Relaxed surfaces of ZnFe2O4 (Fd-3m)

Miller indices refer to the conventional cell with roughly a = 8.4 Å. A slab's termination, or an adsorbate's site, needn't be the most stable one. Unless it was free, the lattice is the bulk crystal's, which may come from another functional.

A (311) slab (40 Fe, 80 O and 20 Zn atoms), relaxed in r2SCAN with the first 48 atoms held:
140
Lattice="10.2945 0 0 -3.3751 11.4107 0 0 0 26.8601" pbc="T T F"
Fe 7.679 0.806 11.604
Fe 5.991 6.511 11.604
O 8.611 2.518 12.157
O 2.692 5.523 12.213
O 7.706 5.602 12.16
O 6.923 8.223 12.157
O 1.004 11.229 12.213
O 6.019 11.307 12.16
O 3.461 2.647 12.373
O 1.774 8.352 12.373
Zn 0.833 4.957 12.558
Zn -0.854 10.662 12.558
Fe -0.042 1.586 12.876
Fe 5.105 1.586 12.876
Fe 4.261 4.439 12.876
Fe -1.73 7.292 12.876
Fe 3.417 7.292 12.876
Fe 2.574 10.144 12.876
Zn 7.689 3.921 13.194
Zn 6.002 9.626 13.194
O 6.746 0.523 13.381
O 5.059 6.228 13.381
O 5.831 3.357 13.542
O 4.143 9.062 13.542
O 1.601 0.657 13.594
O 0.816 3.274 13.588
O -0.086 6.363 13.594
O -0.872 8.98 13.588
Fe 2.531 2.367 14.148
Fe 0.844 8.072 14.148
O 4.247 1.457 14.703
O 3.464 4.079 14.7
O 2.559 7.162 14.703
O 1.776 9.784 14.7
O 9.526 1.379 14.756
O 7.839 7.084 14.756
O 8.609 4.207 14.916
O 6.921 9.913 14.916
Zn 7.668 0.812 15.101
Zn 5.98 6.518 15.101
Fe 0.801 0.294 15.419
Fe -0.042 3.147 15.419
Fe 5.105 3.147 15.419
Fe -0.886 6 15.419
Fe -1.73 8.852 15.419
Fe 3.417 8.852 15.419
Zn 2.542 5.482 15.737
Zn 0.854 11.187 15.737
O 7.146 5.154 6.996
O 5.459 10.859 6.996
O 2.751 2.421 7.147
O 1.063 8.126 7.147
O 1.888 5.281 7.378
O 0.2 10.986 7.378
Zn 1.033 1.989 7.766
Zn -0.654 7.694 7.766
Fe 4.213 1.375 7.894
Fe 3.377 4.099 7.876
Fe 8.47 4.38 7.853
Fe 2.525 7.08 7.894
Fe 1.689 9.804 7.876
Fe 6.783 10.086 7.853
Zn 7.733 0.247 8.267
O 4.989 3.099 8.282
O -0.237 3.289 8.315
Zn 6.046 5.952 8.267
O 3.301 8.804 8.282
O -1.924 8.995 8.315
O 5.849 0.219 8.397
O 4.162 5.924 8.397
O 0.851 0.233 8.501
O -0.837 5.938 8.501
Fe -0.832 10.682 8.95
Fe 0.855 4.976 8.95
O 2.512 4.017 9.648
O 7.786 3.988 9.641
O 0.825 9.722 9.648
O 6.099 9.693 9.641
O 3.464 0.967 9.665
O 1.777 6.672 9.665
O 8.615 1.076 9.802
O 6.928 6.781 9.802
Zn 5.924 3.342 9.976
Zn 4.236 9.047 9.976
Fe 9.368 2.878 10.323
Fe 7.681 8.583 10.323
Fe 5.095 0.008 10.354
Fe 10.277 0.022 10.401
Fe 3.408 5.713 10.354
Fe 8.59 5.728 10.401
Zn 2.537 2.359 10.717
Zn 0.849 8.064 10.717
O -0.102 4.637 10.785
O -1.79 10.342 10.785
O 0.668 1.816 10.95
O -1.02 7.521 10.95
O 5.971 1.693 11.02
O 5.063 4.802 11.008
O 4.283 7.398 11.02
O 3.375 10.507 11.008
O 1.604 2.064 15.902
O -0.084 7.769 15.902
O 6.773 2.213 16.044
O 0.695 4.923 16.029
O 5.086 7.919 16.044
O -0.993 10.628 16.029
O 5.986 4.814 16.067
O 4.299 10.519 16.067
Fe 7.601 3.992 16.76
Fe 5.913 9.697 16.76
O 9.374 3.062 17.232
O 7.687 8.767 17.232
O 4.391 2.884 17.293
O -1.627 5.642 17.277
O 2.703 8.589 17.293
O -3.314 11.348 17.277
O 5.127 0.106 17.434
O 3.44 5.812 17.434
Zn 2.584 2.216 17.71
Zn 0.896 7.921 17.71
Fe 6.067 1.79 17.823
Fe 4.379 7.495 17.823
Zn 9.167 1.298 17.91
Fe 0.098 4.711 17.897
Zn 7.48 7.004 17.91
Fe -1.59 10.416 17.897
Fe 5.105 4.633 18.299
Fe 3.417 10.338 18.299
O 6.684 3.517 18.395
O 4.996 9.222 18.395
O 7.503 0.742 18.51
O 1.5 3.614 18.535
O 5.816 6.447 18.51
O -0.188 9.319 18.535
O 2.591 0.532 18.706
O 0.903 6.237 18.706
Fe 2.47 5.156 18.995
Fe 0.782 10.862 18.995
O 3.978 4.628 19.742
O 2.29 10.333 19.741

A (100) slab (32 Fe, 64 O and 16 Zn atoms), relaxed in r2SCAN:
112
Lattice="8.44 0 0 0 8.44 0 0 0 30.9163" pbc="T T F"
Zn 5.274 7.386 7.807
O 6.515 0.173 8.075
O 4.387 2.193 8.063
O 6.163 4.138 8.063
O 4.034 6.157 8.075
O 0.089 6.498 8.054
O 2.021 8.272 8.054
Fe 0.139 0.006 8.237
O 8.264 1.918 8.247
O 2.285 4.412 8.247
Fe 1.971 6.325 8.237
Fe 6.322 2.252 8.256
Fe 4.227 4.078 8.256
Zn 3.152 1.056 9.046
Zn 7.398 5.274 9.046
Fe 0.043 2.142 10.142
Fe 2.067 4.188 10.142
O 8.354 0.08 10.212
O 6.409 2.016 10.2
O 4.141 4.314 10.2
O 2.196 6.25 10.212
O 6.217 6.441 10.239
O 4.333 8.329 10.239
Fe 6.372 0.038 10.291
O 2.039 2.181 10.28
O 0.072 4.149 10.28
Fe 4.179 6.292 10.291
Zn 5.275 3.165 11.32
Zn 1.055 7.385 11.322
O 0.094 2.203 12.218
O 2.017 4.127 12.218
Fe 4.212 0.015 12.291
Fe 2.101 2.122 12.3
Fe 0.01 4.208 12.3
Fe 6.339 6.315 12.291
O 4.315 6.42 12.251
O 6.235 8.35 12.251
O 2.211 0.098 12.403
O 4.132 2.008 12.401
O 6.419 4.322 12.402
O 8.34 6.232 12.403
Zn 7.403 1.071 13.362
Zn 3.148 5.259 13.362
O 4.136 0.09 14.326
O 2.197 2.021 14.327
O 8.354 4.309 14.327
O 6.415 6.24 14.326
Fe 2.119 0.003 14.416
Fe 4.216 2.105 14.417
Fe 6.335 4.225 14.418
Fe 8.431 6.327 14.416
O 6.24 2.199 14.487
O 4.31 4.131 14.487
O 2.016 6.416 14.488
O 0.095 8.354 14.488
Zn 1.055 3.165 15.462
Zn 5.275 7.385 15.455
O 4.315 2.196 16.428
O 6.236 4.134 16.428
O 0.09 6.419 16.429
O 2.02 8.35 16.429
Fe 8.436 0.005 16.499
Fe 6.339 2.107 16.5
Fe 4.211 4.223 16.5
Fe 2.115 6.325 16.499
O 6.417 0.089 16.589
O 8.356 2.02 16.591
O 2.195 4.31 16.591
O 4.134 6.241 16.589
Zn 3.183 1.039 17.555
Zn 7.368 5.291 17.555
O 8.352 0.102 18.515
O 6.431 2.012 18.513
O 4.12 4.318 18.513
O 2.199 6.228 18.515
Fe 8.432 2.095 18.625
Fe 2.119 4.235 18.625
Fe 4.23 6.342 18.616
Fe 6.321 8.428 18.616
O 2.015 2.199 18.665
O 0.095 4.13 18.665
O 6.237 6.423 18.699
O 4.314 8.347 18.699
Zn 5.275 3.165 19.594
Zn 1.055 7.385 19.596
Fe 2.152 2.072 20.625
Fe 8.399 4.258 20.625
O 4.292 6.401 20.637
O 6.259 8.369 20.637
O 2.189 0.094 20.716
O 4.134 2.03 20.705
O 0.113 2.221 20.677
O 1.997 4.109 20.677
O 6.416 4.3 20.705
O 8.361 6.236 20.716
Fe 6.287 6.362 20.774
Fe 4.263 8.408 20.774
Zn 7.372 1.054 21.87
Zn 3.178 5.276 21.87
O 4.044 0.192 22.669
Fe 4.359 2.104 22.679
Fe 6.191 4.225 22.679
O 6.505 6.138 22.669
Fe 0.007 6.472 22.661
Fe 2.102 8.298 22.66
O 2.295 1.937 22.841
O 8.254 4.393 22.842
O 6.241 2.278 22.862
O 4.309 4.052 22.862
O 1.943 6.412 22.854
O 0.167 8.357 22.854
Zn 1.054 3.164 23.109

A (210) slab (24 Fe, 48 O and 12 Zn atoms), relaxed in r2SCAN with the first 34 atoms held:
84
Lattice="8.44 0 0 4.22 9.3899 0 0 0 25.6108" pbc="T T F"
O 8.352 4.617 10.84
O 2.02 0.066 10.915
Fe 6.33 4.648 10.957
O 10.638 9.23 11.001
Fe 4.22 9.343 10.957
O 4.31 4.682 11.072
Zn 7.385 7.933 11.428
O 8.53 1.794 11.785
Fe 2.11 1.827 11.899
O 6.24 6.41 11.941
Fe 4.22 6.522 11.9
O 10.638 6.635 11.855
O 4.132 1.859 12.017
Zn 9.495 5.111 12.371
O 4.132 8.363 12.725
Fe 4.22 3.7 12.842
O 6.24 3.812 12.8
Fe 10.55 8.395 12.842
O 2.198 3.587 12.886
O 8.53 8.428 12.957
Zn 7.385 2.289 13.313
O 2.198 0.992 13.74
O 4.31 5.54 13.67
O 6.24 0.767 13.826
Fe 4.22 0.879 13.784
Fe 6.33 5.574 13.784
O 8.352 5.606 13.902
Zn 5.275 8.858 14.256
O 4.132 2.72 14.61
Fe 2.11 2.752 14.727
Fe 8.44 7.447 14.727
O 10.46 7.559 14.685
O 8.53 2.785 14.842
O 6.418 7.334 14.771
O 3.938 7.282 7.113
O 8.763 6.672 7.29
Fe 10.644 6.682 7.377
O 4.431 3.854 7.978
Zn 12.171 9.02 7.952
O 6.425 8.571 8.108
O 8.12 3.753 8.235
Fe 6.15 3.78 8.292
Fe 8.324 8.367 8.253
O 10.344 8.441 8.283
Zn 5.305 6.971 8.503
Fe 8.452 5.522 8.905
O 4.111 0.786 8.98
O 10.515 5.684 9.025
Fe 2.237 0.832 9.138
O 8.611 0.934 9.111
O 6.42 5.55 9.118
Zn 3.248 4.119 9.456
Fe 8.451 2.809 9.908
O 8.501 7.358 9.924
O 2.02 2.647 9.981
O 6.376 2.871 10.013
O 4.119 7.535 10.104
Fe 10.487 7.463 10.086
Zn 5.243 1.332 10.448
Zn 3.128 6.009 15.1
O 8.526 9.278 15.593
O 10.442 4.516 15.681
Fe 8.379 4.623 15.711
O 6.431 4.75 15.657
O 8.385 0.038 15.792
Fe 10.491 9.36 15.819
Zn 5.296 3.183 16.159
Fe 8.322 1.906 16.52
O 6.455 1.705 16.587
O 1.958 1.87 16.596
O 4.26 6.391 16.643
O 8.379 6.474 16.576
Zn 2.821 0.206 16.73
Fe 6.414 6.416 16.94
Fe 4.23 8.195 17.231
O 8.636 3.575 17.399
Fe 2.09 3.708 17.495
O 10.823 8.371 17.512
O 4.034 3.488 17.589
O 6.059 8.256 17.606
Zn 9.901 6.722 17.711
Fe 4.269 5.19 18.287
O 5.979 5.613 18.509
O 10.816 5.317 18.574

A (310) slab (32 Fe, 64 O and 16 Zn atoms), relaxed in r2SCAN with the first 42 atoms held:
112
Lattice="8.3882 0 0 0 13.3448 0 0 0 24.32" pbc="T T F"
O 2.178 6.618 10.351
O 6.21 13.287 10.353
Fe 4.194 0 10.464
Zn 5.243 3.336 10.464
Fe 4.194 6.672 10.464
Zn 3.146 10.009 10.464
O 2.178 0.055 10.578
O 6.21 6.73 10.576
Fe 2.097 2.002 11.131
O 0.081 2.115 11.077
Fe 6.291 8.674 11.132
O 8.307 8.786 11.073
O 4.113 1.89 11.189
O 4.275 8.561 11.186
O 2.016 3.945 11.687
O 6.372 10.621 11.685
Zn 7.34 0.667 11.799
Fe 0 4.003 11.799
Zn 1.049 7.34 11.799
Fe 0 10.676 11.799
O 6.372 4.058 11.912
O 2.016 10.734 11.91
O 4.275 6.119 12.411
O 4.113 12.789 12.408
O 8.307 5.893 12.524
Fe 6.291 6.005 12.466
O 0.081 12.564 12.52
Fe 2.097 12.678 12.466
O 2.178 1.28 13.02
O 6.21 7.949 13.022
Fe 4.194 1.334 13.133
Zn 3.146 4.671 13.133
Fe 4.194 8.007 13.133
Zn 5.243 11.343 13.133
O 6.21 1.393 13.245
O 2.178 8.061 13.247
O 8.307 3.448 13.742
O 0.081 10.122 13.746
Fe 6.291 3.336 13.8
Fe 2.097 10.009 13.8
O 4.275 3.223 13.855
O 4.113 9.897 13.858
O 4.413 3.555 7.025
O 3.985 10.209 7.037
O 8.033 3.265 7.18
O 0.314 9.943 7.154
Fe 6.317 3.665 7.344
Fe 2.079 10.285 7.315
O 6.115 5.474 7.762
O 2.282 12.095 7.78
Fe 4.218 5.306 7.874
Fe 4.197 11.97 7.877
Zn 3.504 2.254 8.042
O 2.293 5.473 7.959
Zn 4.904 8.917 8.049
O 6.111 12.18 7.951
O 4.297 0.596 8.497
O 8.25 0.77 8.501
O 4.071 7.27 8.492
O 0.16 7.441 8.496
Fe 6.39 0.639 8.558
Fe 2.001 7.298 8.561
Fe 0.064 2.657 8.852
Fe 8.336 9.297 8.867
O 6.256 2.566 8.986
O 2.111 9.253 8.982
Zn 7.382 6.043 9.097
Zn 1.01 12.708 9.078
O 2.052 2.734 9.207
O 6.347 9.39 9.221
Fe 2.029 4.682 9.691
Fe 6.374 11.36 9.7
O 0.059 4.537 9.85
O 4.118 4.787 9.791
O 4.294 11.451 9.79
O 8.319 11.207 9.867
Fe 0.042 5.335 14.387
O 6.38 5.258 14.432
O 2.002 11.924 14.436
Fe 8.342 12.018 14.384
Zn 1.094 2.05 14.479
Zn 7.294 8.727 14.478
O 2.048 5.473 14.56
O 6.341 12.129 14.566
O 8.358 0.573 15.197
O 4.291 0.834 15.197
O 0.032 7.254 15.195
O 4.097 7.506 15.184
Fe 6.296 0.715 15.277
Fe 2.089 7.396 15.252
Fe 4.068 2.768 15.721
Fe 4.322 9.44 15.716
O 6.121 2.633 15.81
O 2.26 9.311 15.801
O 2.195 2.772 15.923
Zn 5.165 6.094 15.885
O 6.189 9.438 15.935
Zn 3.218 12.767 15.889
O 0.188 4.631 16.337
O 8.194 11.297 16.34
Fe 2.184 4.692 16.361
Fe 6.19 11.346 16.353
O 4.089 4.544 16.52
O 4.288 11.202 16.528
Zn 6.725 4.152 16.718
Zn 1.669 10.823 16.722
Fe 8.29 6.496 16.955
Fe 0.088 13.135 16.954
O 6.585 13.204 17.044
O 1.787 6.52 17.055
O 6.545 5.999 17.309
O 1.841 12.667 17.317

A (310) slab (32 Fe, 64 O and 16 Zn atoms), relaxed in r2SCAN:
112
Lattice="8.3882 0 0 0 13.3448 0 0 0 24.9248" pbc="T T F"
O 4.462 3.668 7.042
O 7.992 3.342 7.132
Fe 6.327 3.85 7.436
O 2.316 12.094 7.643
O 6.109 5.749 7.792
Fe 4.09 5.332 7.913
Fe 4.024 12.192 7.946
O 5.988 12.18 7.909
O 2.204 5.497 8.019
Zn 3.554 2.354 8.072
Zn 5.884 7.728 8.31
O 0.061 7.509 8.445
O 8.232 0.739 8.479
O 4.024 7.259 8.512
Fe 6.374 0.621 8.637
O 4.308 0.694 8.555
Fe 1.999 7.355 8.62
Fe 0.064 2.631 8.756
O 6.269 2.601 8.98
Zn 1.07 12.658 8.957
O 2.024 2.736 9.147
O 1.989 9.206 9.062
Zn 7.527 5.987 9.237
O 6.446 9.327 9.161
Fe 0.124 9.267 9.278
Fe 6.273 11.276 9.577
O 0.059 4.453 9.82
Fe 2.03 4.666 9.775
O 4.101 4.761 9.797
O 8.295 11.196 9.756
O 4.247 11.46 9.774
O 2.147 6.615 10.45
Zn 3.136 9.98 10.419
O 6.188 13.242 10.429
Fe 4.187 0.002 10.527
Zn 5.247 3.301 10.528
Fe 4.139 6.661 10.515
O 6.186 6.771 10.542
O 2.166 0.032 10.559
Fe 2.011 1.962 11.075
O 0.074 2.087 11.056
O 4.067 1.892 11.205
O 4.26 8.547 11.207
Fe 6.262 8.7 11.209
O 8.296 8.778 11.151
O 6.355 10.623 11.59
O 1.994 3.919 11.661
Fe 8.353 10.741 11.73
Zn 7.319 0.699 11.823
Fe 8.342 3.9 11.758
O 6.343 4.067 11.926
Zn 1.035 7.337 11.915
O 1.996 10.737 11.877
O 4.267 6.118 12.433
Fe 2.096 12.679 12.437
O 4.08 12.814 12.449
O 8.274 5.869 12.475
Fe 6.29 6.004 12.488
O 0.073 12.565 12.491
O 2.149 1.271 12.999
O 6.191 7.945 13.048
Zn 5.229 11.345 13.01
Zn 3.125 4.639 13.101
Fe 4.148 1.437 13.166
Fe 4.159 7.941 13.195
O 6.188 1.419 13.264
O 2.161 8.06 13.335
O 8.261 3.446 13.72
Fe 2.068 9.983 13.716
O 0.066 10.136 13.718
O 4.102 9.905 13.774
O 4.268 3.251 13.868
Fe 6.205 3.376 13.85
Zn 1.052 2.037 14.397
O 6.36 5.306 14.366
Fe 8.381 5.336 14.398
O 1.992 11.912 14.383
Fe 8.334 12.022 14.41
O 1.993 5.441 14.496
Zn 7.331 8.703 14.505
O 6.341 12.068 14.475
O 8.295 0.577 15.128
Fe 6.224 0.672 15.15
O 4.253 0.885 15.105
O 0.053 7.223 15.151
O 4.101 7.486 15.168
Fe 2.079 7.407 15.348
Fe 4.318 9.416 15.647
Zn 3.333 12.695 15.688
O 6.219 2.602 15.778
O 2.252 9.356 15.764
O 2.075 2.737 15.945
O 6.183 9.477 15.862
Zn 5.264 6.025 15.968
Fe 4.258 2.707 16.169
Fe 2.18 4.717 16.288
Fe 6.193 11.328 16.305
O 0.114 4.644 16.369
O 4.038 4.599 16.445
O 8.219 11.424 16.412
O 4.255 11.173 16.48
Zn 1.69 10.955 16.615
Zn 7.748 2.984 16.853
O 6.398 13.186 16.906
Fe 8.285 0.006 17.012
O 1.794 6.503 17.016
Fe 8.218 6.491 16.979
O 1.915 12.934 17.133
O 6.51 6.589 17.282
Fe 2.133 1.488 17.489
O 3.798 1.996 17.792
O 0.268 1.67 17.883

A (311) slab (40 Fe, 80 O and 20 Zn atoms, net moment 2 μB), relaxed in r2SCAN:
140
Lattice="10.2945 0 0 -3.3751 11.4107 0 0 0 26.8566" pbc="T T F"
O 6.126 8.135 7.548
Fe 4.577 9.154 7.519
O 5.275 10.868 7.552
O 2.713 2.421 7.737
O 7.872 2.578 7.705
O 7.099 5.076 7.715
O 1.036 8.122 7.77
O 1.854 5.251 7.937
O 0.131 10.989 7.932
Zn 0.996 1.919 8.328
Fe 8.349 4.092 8.32
Zn -0.693 7.563 8.369
Fe 1.544 9.847 8.444
Fe 6.712 9.817 8.408
Fe 4.198 1.384 8.46
Fe 3.396 4.101 8.455
Fe 2.437 6.987 8.455
Zn 7.719 0.868 8.555
Zn 6.078 6.451 8.564
O 3.308 8.771 8.816
O 5.838 0.213 8.927
O 4.942 3.076 8.891
O 4.155 5.954 8.948
O 0.77 0.15 9.018
O -0.187 3.268 9.008
O -0.923 5.774 8.984
O -1.8 8.964 9.033
Fe 0.801 4.918 9.515
Fe -0.897 10.69 9.529
O 3.438 0.952 10.232
O 2.516 4.03 10.225
O 1.739 6.662 10.238
O 0.836 9.734 10.242
O 7.796 3.952 10.29
O 6.108 9.653 10.263
O 8.593 1.076 10.384
O 6.918 6.794 10.382
Zn 5.939 3.382 10.515
Zn 4.251 9.088 10.604
Fe 5.111 0.025 10.872
Fe 10.23 0.014 10.901
Fe 9.373 2.876 10.884
Fe 3.415 5.723 10.869
Fe 8.532 5.68 10.889
Fe 7.722 8.575 10.902
Zn 2.527 2.36 11.274
Zn 0.835 8.061 11.292
O -0.109 4.656 11.37
O -1.808 10.37 11.374
O 0.663 1.795 11.53
O -1.017 7.48 11.529
O 5.945 1.703 11.585
O 5.048 4.802 11.589
O 4.255 7.409 11.587
O 3.351 10.499 11.595
Fe 7.668 0.813 12.125
Fe 5.989 6.507 12.118
O 8.604 2.516 12.724
O 7.697 5.603 12.732
O 6.919 8.223 12.72
O 6.006 11.307 12.726
O 2.695 5.524 12.777
O 1.005 11.229 12.777
O 3.462 2.654 12.95
O 1.777 8.352 12.96
Zn 0.829 4.957 13.073
Zn -0.856 10.664 13.081
Fe -0.055 1.582 13.432
Fe 5.108 1.59 13.436
Fe 4.271 4.438 13.422
Fe -1.737 7.285 13.432
Fe 3.423 7.294 13.436
Fe 2.566 10.148 13.45
Zn 7.681 3.918 13.773
Zn 5.997 9.626 13.777
O 6.743 0.518 13.908
O 5.058 6.227 13.908
O 1.599 0.666 14.116
O 0.815 3.277 14.127
O 5.825 3.356 14.104
O -0.084 6.36 14.135
O -0.867 8.974 14.116
O 4.14 9.057 14.104
Fe 2.532 2.36 14.714
Fe 0.843 8.075 14.73
O 9.539 1.38 15.335
O 4.251 1.462 15.26
O 3.477 4.085 15.267
O 7.852 7.098 15.337
O 2.571 7.166 15.272
O 1.789 9.784 15.274
O 8.623 4.211 15.492
O 6.933 9.924 15.487
Zn 7.672 0.818 15.589
Zn 5.994 6.525 15.582
Fe 0.847 0.292 15.966
Fe 5.067 3.137 16.019
Fe -0.022 3.16 15.951
Fe -0.873 6.006 15.962
Fe -1.703 8.902 15.954
Fe 3.397 8.852 16.018
Zn 2.574 5.491 16.258
Zn 0.903 11.208 16.353
O 1.598 2.088 16.464
O -0.095 7.787 16.47
O 6.77 2.223 16.63
O 0.712 4.929 16.612
O 5.995 4.854 16.641
O 5.106 7.924 16.642
O -0.961 10.643 16.564
O 4.317 10.554 16.635
Fe 7.708 3.908 17.301
Fe 6.024 9.674 17.322
O -0.876 3.04 17.845
O -1.651 5.617 17.838
O -2.537 8.824 17.85
O -3.274 11.317 17.846
O 4.356 2.94 17.91
O 2.686 8.62 17.914
O 5.274 0.099 17.967
O 3.607 5.809 18.021
Zn 2.509 2.273 18.268
Zn 0.775 8.146 18.266
Fe 6.032 1.807 18.432
Fe 5.27 4.784 18.444
Fe 3.457 10.506 18.418
Zn 9.233 1.262 18.521
Fe 0.082 4.741 18.476
Zn 7.57 7.047 18.501
Fe 4.434 7.604 18.455
Fe -1.516 10.476 18.528
O 6.657 3.58 18.936
O 4.971 9.342 18.933
O 2.345 0.579 19.142
O 7.522 0.769 19.13
O 5.871 6.496 19.132
O -0.287 9.47 19.146
O 1.552 3.721 19.207
Fe 2.306 5.407 19.249
O 0.753 6.407 19.2

A (311) slab (40 Fe, 80 O and 20 Zn atoms), relaxed in r2SCAN with the first 46 atoms held:
140
Lattice="10.2945 0 0 -3.3751 11.4107 0 0 0 26.3042" pbc="T T F"
O 4.276 4.298 11.045
O -1.004 4.38 10.999
O 2.588 10.003 11.045
O -2.692 10.085 10.999
O 5.061 1.681 11.05
O 3.374 7.386 11.05
Fe 5.991 3.39 11.604
Fe 4.304 9.095 11.604
O 2.692 2.402 12.213
O 7.706 2.48 12.16
O 6.923 5.102 12.157
O 1.004 8.107 12.213
O 6.019 8.186 12.16
O 5.236 10.807 12.157
O 1.774 5.231 12.373
O 0.086 10.936 12.373
Zn 0.833 1.836 12.558
Zn -0.854 7.541 12.558
Fe 4.261 1.318 12.876
Fe 3.417 4.17 12.876
Fe 8.565 4.17 12.876
Fe 2.574 7.023 12.876
Fe 1.73 9.876 12.876
Fe 6.877 9.876 12.876
Zn 7.689 0.8 13.194
Zn 6.002 6.505 13.194
O 5.059 3.107 13.381
O 3.371 8.812 13.381
O 5.831 0.235 13.542
O 4.143 5.941 13.542
O 0.816 0.153 13.588
O -0.086 3.241 13.594
O -0.872 5.858 13.588
O -1.774 8.947 13.594
Fe 0.844 4.951 14.148
Fe -0.844 10.656 14.148
O 3.464 0.957 14.7
O 2.559 4.041 14.703
O 1.776 6.663 14.7
O 0.872 9.746 14.703
O 7.839 3.963 14.756
O 6.151 9.668 14.756
O 8.609 1.086 14.916
O 6.921 6.791 14.916
Zn 5.98 3.396 15.101
Zn 4.293 9.102 15.101
O 7.069 1.972 7.224
O 1.011 4.992 7.212
O 6.17 5.153 7.213
O 5.382 7.677 7.224
O -0.676 10.697 7.212
O 4.483 10.859 7.213
O 1.91 2.159 7.39
O 0.223 7.865 7.39
Fe 8.341 0.981 7.784
Zn -0.719 4.463 7.775
Fe 6.653 6.686 7.784
Zn -2.406 10.169 7.775
Fe 3.388 0.981 7.89
Fe 2.509 3.948 7.891
Fe 1.701 6.687 7.89
Fe 0.821 9.654 7.891
Zn 6.076 3.41 8.047
Zn 4.388 9.116 8.047
O 3.236 5.652 8.337
O 1.548 11.357 8.337
O 9.376 2.667 8.431
O 4.178 2.833 8.415
O 7.688 8.373 8.431
O 2.49 8.538 8.415
O 10.129 0.157 8.457
O 8.441 5.863 8.457
Fe 0.828 1.83 8.944
Fe -0.859 7.535 8.944
O 2.53 0.918 9.672
O 1.755 3.532 9.675
O 0.842 6.623 9.672
O 0.068 9.237 9.675
O 7.811 0.837 9.757
O 6.124 6.542 9.757
Zn 5.947 0.266 9.944
O 6.934 3.674 9.869
Zn 4.26 5.971 9.944
O 5.246 9.38 9.869
Fe 3.443 2.618 10.287
Fe 8.557 2.571 10.325
Fe 7.713 5.467 10.317
Fe 1.756 8.323 10.287
Fe 6.87 8.277 10.325
Fe 6.026 11.173 10.317
Zn 0.848 4.945 10.677
Zn -0.839 10.65 10.677
O -0.095 1.546 10.838
O -1.782 7.251 10.838
Fe 5.078 0.017 15.428
Fe 10.262 0.034 15.382
Fe 9.413 2.879 15.381
Fe 3.391 5.723 15.428
Fe 8.574 5.739 15.382
Fe 7.725 8.585 15.381
Zn 2.556 2.365 15.678
Zn 0.868 8.07 15.678
O -0.107 4.665 15.93
O -1.795 10.371 15.93
O 5.978 1.717 16.107
O 0.697 1.804 16.068
O 5.077 4.802 16.106
O 4.291 7.423 16.107
O -0.99 7.509 16.068
O 3.39 10.507 16.106
Fe 7.699 0.813 16.723
Fe 6.011 6.518 16.723
O 8.627 2.501 17.276
O 7.708 5.63 17.288
O 6.939 8.207 17.276
O 6.021 11.336 17.288
O 2.672 5.51 17.384
O 0.984 11.215 17.384
O 3.568 2.672 17.458
O 1.881 8.377 17.458
Zn 0.784 4.94 17.695
Zn -0.904 10.645 17.695
Fe 0.053 1.616 17.92
Fe 5.231 1.643 17.908
Fe 4.383 4.467 17.912
Fe -1.634 7.321 17.92
Fe 3.544 7.348 17.908
Fe 2.696 10.172 17.912
Zn 7.498 3.868 17.958
Zn 5.81 9.573 17.958
O 6.675 0.49 18.409
O 4.988 6.195 18.409
O 5.808 3.35 18.613
O 4.12 9.056 18.613
O 1.511 0.609 18.692
Fe 2.287 2.286 18.714
O 0.718 3.261 18.69
O -0.177 6.314 18.692
Fe 0.6 7.991 18.714
O -0.969 8.966 18.69

A (211) slab (24 Fe, 48 O and 12 Zn atoms, net moment 0.2 μB), relaxed in r2SCAN with the first 36 atoms held:
84
Lattice="5.968 0 0 0 14.5886 0 0 0 24.4344" pbc="T T F"
O 0.002 13.379 10.363
Fe 2.984 2.382 10.501
O 2.982 5.879 10.507
Zn 2.984 7.852 10.501
Fe 0 9.676 10.501
Zn 2.984 11.5 10.501
O 2.982 13.473 10.496
O 0.002 5.973 10.64
O 1.618 1.113 11.294
O 4.35 1.116 11.292
Fe 1.492 4.808 11.359
Fe 4.476 4.808 11.359
O 1.366 8.5 11.427
O 4.602 8.504 11.425
O 2.986 3.644 12.078
Zn 0 1.764 12.217
O 5.966 3.737 12.211
Fe 0 7.235 12.217
O 5.966 10.732 12.223
Zn 0 12.705 12.217
Fe 2.984 14.529 12.217
O 2.986 10.825 12.356
O 1.366 5.969 13.007
O 4.602 5.966 13.01
Fe 1.492 9.661 13.075
Fe 4.476 9.661 13.075
O 1.618 13.356 13.14
O 4.35 13.353 13.143
O 0.002 8.497 13.794
O 2.982 0.996 13.939
Zn 2.984 2.97 13.933
Fe 0 4.793 13.933
Zn 2.984 6.617 13.933
O 2.982 8.59 13.927
Fe 2.984 12.087 13.933
O 0.002 1.09 14.072
O 2.987 10.573 7.069
Fe 5.959 14.467 7.331
O 0.019 10.7 7.357
Zn 2.971 12.4 7.379
O 4.547 13.343 7.893
O 1.41 13.352 7.879
O 1.656 5.782 7.962
O 4.331 5.759 7.96
Fe 1.543 9.656 8.023
Fe 4.424 9.655 8.04
O 5.955 1.15 8.713
Fe 2.988 5.011 8.717
Zn 0.005 6.506 8.702
O 2.988 8.614 8.715
Fe 5.963 12.057 8.726
O 0.01 8.529 8.75
O 2.98 1.054 9.018
Zn 5.966 3.029 9.111
O 1.375 10.859 9.616
O 4.599 10.858 9.615
Fe 4.432 14.573 9.645
O 1.683 3.69 9.652
O 4.282 3.692 9.664
Fe 1.502 14.557 9.688
O 1.375 3.646 14.823
O 4.6 3.665 14.808
O 1.637 10.774 14.771
O 4.332 10.777 14.767
Fe 1.505 14.497 14.938
Fe 4.478 14.49 14.915
Zn -0.001 11.64 15.22
O 3.026 13.356 15.413
O 5.966 13.447 15.533
Fe 2.996 9.591 15.618
O 0.042 5.925 15.747
Zn 0.026 7.892 15.691
Fe 0.007 2.207 15.765
O 3.046 5.965 15.851
O 1.434 1.172 16.401
O 4.515 1.186 16.392
Fe 4.465 4.637 16.434
Fe 1.443 4.631 16.472
O 1.642 8.573 16.6
O 4.393 8.603 16.6
Fe 3.032 7.433 16.945
Zn 2.979 2.012 16.993
O 5.941 3.715 17.169
O 2.961 3.893 17.352
